Relaxed structures from a DFT study of Al on Si's site next to In on Si's site in Si (Fd-3m)

They can include metastable forms, forms that only their symmetry keeps from distorting, and reference structures, such as a clean host or a free molecule. Many lattices were held, and may come from another functional. Learned potentials proposed many of the starting structures, and made any amorphous part.

A supercell with the defect (1 Al, 1 In and 214 Si atoms, charge -1, net moment 1 μB), relaxed in HSE06:
216
Lattice="16.3327 0 0 0 0 16.3327 0 -16.3327 0" pbc="T T T"
Si 0.681 -15.652 0.679
Si 11.573 -15.652 0.674
Si 6.134 -15.648 0.685
Si 3.406 -12.926 0.682
Si 8.85 -12.93 0.678
Si 14.291 -12.934 0.674
Si 0.681 -10.206 0.683
Si 6.125 -10.207 0.682
Si 11.569 -10.21 0.677
Si 3.403 -7.483 0.687
Si 8.846 -7.486 0.682
Si 14.287 -7.495 0.683
Si 0.68 -4.765 0.683
Si 6.122 -4.764 0.687
Si 11.565 -4.767 0.681
Si 3.404 -2.041 0.683
Si 8.844 -2.042 0.683
Si 14.291 -2.042 0.679
Si 4.768 -14.288 2.04
Si 10.211 -14.291 2.036
Si 15.652 -14.289 2.038
Si 2.046 -11.556 2.034
Si 7.487 -11.569 2.04
Si 12.93 -11.573 2.035
Si 15.65 -8.853 2.036
Si 4.764 -8.844 2.045
Si 10.207 -8.848 2.04
Si 2.041 -6.121 2.048
Si 7.483 -6.125 2.045
Si 12.926 -6.129 2.038
Si 4.761 -3.402 2.048
Si 10.195 -3.407 2.033
Si 15.65 -3.403 2.042
Si 2.042 -0.679 2.042
Si 7.492 -0.679 2.035
Si 12.929 -0.68 2.038
Si 14.292 -15.653 3.402
Si 3.406 -15.647 3.398
Si 8.842 -15.648 3.393
Si 0.681 -12.908 3.38
Si 6.124 -12.926 3.403
Si 11.569 -12.931 3.398
Si 3.403 -10.201 3.406
Si 8.845 -10.207 3.402
Si 14.287 -10.204 3.393
Si 0.678 -7.498 3.39
Si 6.12 -7.481 3.407
Si 11.565 -7.486 3.402
Si 3.393 -4.754 3.416
Si 8.84 -4.764 3.405
Si 14.285 -4.767 3.397
Si 0.677 -2.039 3.403
Si 6.138 -2.039 3.389
Si 11.546 -2.041 3.379
Si 2.04 -14.259 4.731
Si 15.651 -11.554 4.748
Si 15.65 -6.146 4.742
Si 12.896 -3.402 4.729
Si 4.786 -0.679 4.741
Si 10.192 -0.68 4.748
Si 7.487 -14.288 4.76
Si 12.929 -14.29 4.761
Si 4.763 -11.564 4.764
Si 10.208 -11.569 4.76
Si 2.041 -8.84 4.768
Si 7.482 -8.844 4.763
Si 12.926 -8.849 4.759
Si 4.757 -6.118 4.77
Si 10.202 -6.125 4.763
Si 2.029 -3.39 4.781
Si 7.479 -3.402 4.767
Si 15.651 -0.681 4.767
Si 11.547 -15.653 6.104
Si 0.687 -15.603 6.082
Si 6.129 -15.647 6.121
Si 3.405 -12.926 6.123
Si 8.845 -12.926 6.121
Si 14.293 -12.909 6.105
Si 0.68 -10.206 6.124
Si 6.121 -10.201 6.124
Si 11.565 -10.207 6.121
Si 3.392 -7.471 6.135
Si 8.84 -7.483 6.124
Si 14.285 -7.49 6.121
Si 0.65 -4.78 6.107
Si 6.111 -4.754 6.134
Si 11.564 -4.766 6.122
Si 3.422 -2.012 6.105
Si 8.844 -2.041 6.123
Si 14.24 -2.048 6.08
Si 15.505 -3.495 7.391
Si 2.138 -0.535 7.389
Si 4.797 -14.259 7.487
Si 10.204 -14.287 7.481
Si 15.647 -14.265 7.456
Si 2.041 -11.568 7.486
Si 7.493 -11.556 7.481
Si 12.927 -11.566 7.481
Si 10.195 -8.854 7.481
Si 4.759 -8.84 7.486
Si 15.65 -8.846 7.485
Si 12.897 -6.158 7.487
Si 2.029 -6.106 7.498
Si 7.479 -6.121 7.486
Si 4.746 -3.39 7.498
Si 10.206 -3.403 7.485
Si 7.485 -0.679 7.485
Si 12.901 -0.676 7.454
Si 8.848 -15.652 8.846
Si 3.446 -15.603 8.84
Si 14.243 -15.606 8.764
Si 0.682 -12.933 8.846
Si 6.147 -12.907 8.847
Si 11.552 -12.913 8.845
Si 3.404 -10.206 8.847
Si 8.845 -10.206 8.846
Si 14.29 -10.209 8.846
Si 0.678 -7.485 8.85
Si 6.137 -7.498 8.849
Si 11.546 -7.508 8.847
Si 8.844 -4.765 8.847
Si 14.241 -4.806 8.84
In 0.749 -2.107 8.779
Si 6.124 -2.039 8.85
Si 11.571 -2.043 8.845
Si 3.42 -4.78 8.877
Si 2.072 -14.265 10.213
Si 7.489 -14.289 10.208
Si 12.917 -14.279 10.179
Si 4.779 -11.554 10.209
Si 10.2 -11.56 10.207
Si 15.654 -11.571 10.206
Si 7.492 -8.853 10.21
Si 2.042 -8.846 10.21
Si 12.929 -8.85 10.208
Si 4.785 -6.146 10.21
Si 10.193 -6.14 10.208
Si 15.652 -6.121 10.208
Si 7.486 -3.403 10.21
Si 12.903 -3.432 10.213
Si 4.76 -0.681 10.208
Si 10.21 -0.682 10.206
Al 15.517 -0.548 10.342
Si 2.136 -3.496 10.355
Si 6.125 -15.653 11.568
Si 11.587 -15.662 11.559
Si 0.763 -15.606 11.617
Si 3.422 -12.909 11.567
Si 8.853 -12.934 11.569
Si 14.301 -12.948 11.559
Si 0.681 -10.209 11.57
Si 6.134 -10.204 11.573
Si 11.573 -10.214 11.569
Si 3.406 -7.49 11.575
Si 8.844 -7.496 11.573
Si 14.292 -7.485 11.568
Si 0.687 -4.806 11.618
Si 6.13 -4.767 11.575
Si 11.548 -4.783 11.567
Si 14.242 -2.123 11.618
Si 3.447 -2.049 11.62
Si 8.849 -2.042 11.569
Si 4.766 -14.29 12.931
Si 10.221 -14.3 12.921
Si 15.681 -14.279 12.943
Si 2.046 -11.566 12.933
Si 7.492 -11.573 12.93
Si 12.939 -11.582 12.921
Si 10.212 -8.853 12.93
Si 4.768 -8.849 12.933
Si 15.652 -8.85 12.931
Si 7.489 -6.129 12.934
Si 12.929 -6.127 12.931
Si 10.205 -3.407 12.933
Si 7.489 -0.68 12.931
Si 12.916 -0.709 12.944
Si 2.04 -6.158 12.963
Si 4.799 -3.402 12.964
Si 15.647 -3.432 12.957
Si 2.073 -0.676 12.958
Si 3.423 -15.653 14.313
Si 8.853 -15.652 14.287
Si 14.301 -15.662 14.274
Si 0.682 -12.913 14.308
Si 6.129 -12.93 14.291
Si 11.575 -12.936 14.285
Si 3.406 -10.207 14.295
Si 8.85 -10.21 14.291
Si 14.291 -10.214 14.286
Si 0.681 -7.508 14.314
Si 6.125 -7.486 14.295
Si 11.57 -7.49 14.29
Si 3.405 -4.766 14.296
Si 8.846 -4.767 14.295
Si 14.293 -4.783 14.311
Si 0.682 -2.043 14.289
Si 6.148 -2.041 14.315
Si 11.551 -2.042 14.309
Si 7.491 -14.291 15.649
Si 12.939 -14.3 15.639
Si 10.212 -11.573 15.648
Si 12.93 -8.853 15.648
Si 15.654 -0.682 15.65
Si 2.046 -14.287 15.656
Si 4.768 -11.569 15.652
Si 15.653 -11.56 15.66
Si 2.046 -8.854 15.665
Si 7.487 -8.848 15.653
Si 4.764 -6.125 15.658
Si 10.209 -6.128 15.651
Si 15.651 -6.14 15.667
Si 2.042 -3.403 15.654
Si 7.494 -3.407 15.665
Si 12.927 -3.407 15.655
Si 4.779 -0.68 15.668
Si 10.199 -0.682 15.661
